Relaxed structures: P-4m2 AlInAs2(100) [zincblende (110)] on F-43m NbFeSb(110)

1 cell of AlInAs2(100) on 1 of NbFeSb(110), with [010] along [1-10]; the film is strained by +0.9% and +0.2% in the plane and −0.3% along its normal. The learned potential PET-MAD placed the film on the substrate, for up to three pairs of terminations. DFT then relaxed up to 6 Å on each side of the interface, with the rest of the substrate held and the rest of the film rigid, and the same atoms of each slab alone.

The interface (6 Al, 12 As, 11 Fe, 6 In, 11 Nb and 11 Sb atoms), relaxed in r2SCAN+rVV10:
57
Lattice="4.1792 0 0 0 5.9102 0 0 0 60.48" pbc="T T F"
Sb 4.176 3.039 7.209
Nb 4.178 0.054 7.501
Fe 2.092 1.48 7.563
Nb 2.09 2.962 9.404
Sb 2.09 0.003 9.539
Fe 0 4.489 9.47
Sb 4.178 2.97 11.541
Nb 0.001 0.015 11.599
Fe 2.089 1.488 11.607
Sb 2.09 0 13.663
Nb 2.09 2.955 13.663
Fe 0 4.433 13.663
Nb 0 0 15.752
Fe 2.09 1.478 15.752
Sb 0 2.955 15.752
Sb 2.09 0 17.842
Nb 2.09 2.955 17.842
Fe 0 4.433 17.842
Nb 0 0 19.931
Fe 2.09 1.478 19.931
Sb 0 2.955 19.931
Sb 2.09 0 22.021
Nb 2.09 2.955 22.021
Fe 0 4.433 22.021
Nb 0 0.01 24.096
Fe 2.089 1.482 24.096
Sb 0 2.964 24.123
Nb 2.089 2.96 26.229
Fe 4.178 4.454 26.22
Sb 2.089 5.9 26.16
Fe 2.089 1.439 28.19
Nb 4.178 0.046 28.259
Sb 4.178 2.976 28.341
As 2.088 0.173 30.199
Al 4.177 4.566 30.571
In 2.086 1.656 32.366
As 4.175 3.245 32.576
As 2.084 0.11 34.513
Al 4.173 4.683 34.582
In 2.082 1.698 36.612
As 4.173 3.296 36.614
As 2.085 0.079 38.677
Al 4.174 4.652 38.679
In 2.082 1.698 40.741
As 4.173 3.296 40.743
As 2.085 0.079 42.806
Al 4.174 4.652 42.807
In 2.082 1.698 44.87
As 4.173 3.296 44.872
As 2.085 0.079 46.934
Al 4.174 4.652 46.936
In 2.087 1.714 48.971
As 4.178 3.321 49.012
As 2.09 0.084 51.063
Al 0.001 4.656 51.127
In 2.086 2.135 52.647
As 4.177 3.505 53.298

The strained slab of P-4m2 AlInAs2(100) [zincblende (110)] alone (6 Al, 12 As and 6 In atoms), relaxed in r2SCAN+rVV10:
24
Lattice="4.1792 0 0 0 5.9102 0 0 0 38.4" pbc="T T F"
As 2.074 0.251 7.6
Al 4.164 5.091 8.361
In 2.075 1.698 9.828
As 4.165 3.294 10.006
As 2.074 0.143 11.987
Al 4.163 4.695 12.053
In 2.071 1.726 14.091
As 4.162 3.324 14.092
As 2.074 0.107 16.155
Al 4.163 4.681 16.157
In 2.071 1.726 18.219
As 4.162 3.324 18.221
As 2.074 0.107 20.284
Al 4.163 4.681 20.286
In 2.071 1.726 22.348
As 4.162 3.324 22.35
As 2.074 0.107 24.413
Al 4.163 4.681 24.414
In 2.076 1.742 26.449
As 4.167 3.349 26.49
As 2.08 0.112 28.541
Al 4.17 4.684 28.605
In 2.075 2.163 30.125
As 4.167 3.533 30.776

The interface (6 Al, 12 As, 11 Fe, 6 In, 11 Nb and 11 Sb atoms), relaxed in r2SCAN+rVV10:
57
Lattice="4.1792 0 0 0 5.9102 0 0 0 60.48" pbc="T T F"
Sb 4.176 3.039 7.111
Nb 4.178 0.054 7.403
Fe 2.092 1.48 7.465
Nb 2.09 2.962 9.306
Sb 2.09 0.003 9.441
Fe 0 4.489 9.372
Sb 4.178 2.97 11.443
Nb 0.001 0.015 11.501
Fe 2.089 1.488 11.509
Sb 2.09 0 13.565
Nb 2.09 2.955 13.565
Fe 0 4.433 13.565
Nb 0 0 15.654
Fe 2.09 1.478 15.654
Sb 0 2.955 15.654
Sb 2.09 0 17.744
Nb 2.09 2.955 17.744
Fe 0 4.433 17.744
Nb 0 0 19.833
Fe 2.09 1.478 19.833
Sb 0 2.955 19.833
Sb 2.09 0 21.923
Nb 2.09 2.955 21.923
Fe 0 4.433 21.923
Nb 0 0.003 24.004
Fe 2.089 1.476 24.004
Sb 0 2.959 24.018
Nb 2.089 2.944 26.116
Fe 4.178 4.443 26.121
Sb 2.089 5.888 26.077
Fe 2.089 1.42 28.1
Nb 4.178 0.029 28.206
Sb 0 2.94 28.183
As 2.087 0.329 30.199
In 4.177 4.468 30.596
Al 2.086 1.492 32.365
As 4.176 2.822 32.537
As 2.085 0.17 34.489
In 4.174 4.495 34.558
Al 2.083 1.51 36.586
As 4.173 2.846 36.584
In 4.171 4.465 38.649
As 2.082 0.153 38.65
Al 2.083 1.51 40.715
As 4.173 2.846 40.713
As 2.082 0.153 42.779
In 4.171 4.465 42.778
Al 2.083 1.51 44.844
As 4.173 2.846 44.842
As 2.082 0.153 46.908
In 4.171 4.465 46.906
Al 2.084 1.528 48.946
As 4.175 2.877 49
As 2.089 0.124 50.982
In 0.001 4.439 51.155
Al 2.081 1.906 52.635
As 4.173 2.978 53.375

The strained slab of P-4m2 AlInAs2(100) [zincblende (110)] alone (6 Al, 12 As and 6 In atoms), relaxed in r2SCAN+rVV10:
24
Lattice="4.1792 0 0 0 5.9102 0 0 0 38.4" pbc="T T F"
As 2.079 0.358 7.622
In 4.166 4.898 8.273
Al 2.082 1.509 9.796
As 4.171 2.848 9.858
As 2.079 0.175 11.912
In 4.167 4.477 11.951
Al 2.075 1.506 13.988
As 4.166 2.842 13.987
As 2.075 0.149 16.053
In 4.163 4.461 16.051
Al 2.075 1.506 18.117
As 4.166 2.842 18.116
As 2.075 0.149 20.181
In 4.163 4.461 20.18
Al 2.075 1.506 22.246
As 4.166 2.842 22.244
As 2.075 0.149 24.31
In 4.163 4.461 24.308
Al 2.076 1.524 26.349
As 4.167 2.873 26.402
As 2.082 0.12 28.384
In 4.172 4.434 28.557
Al 2.073 1.902 30.037
As 4.165 2.974 30.778
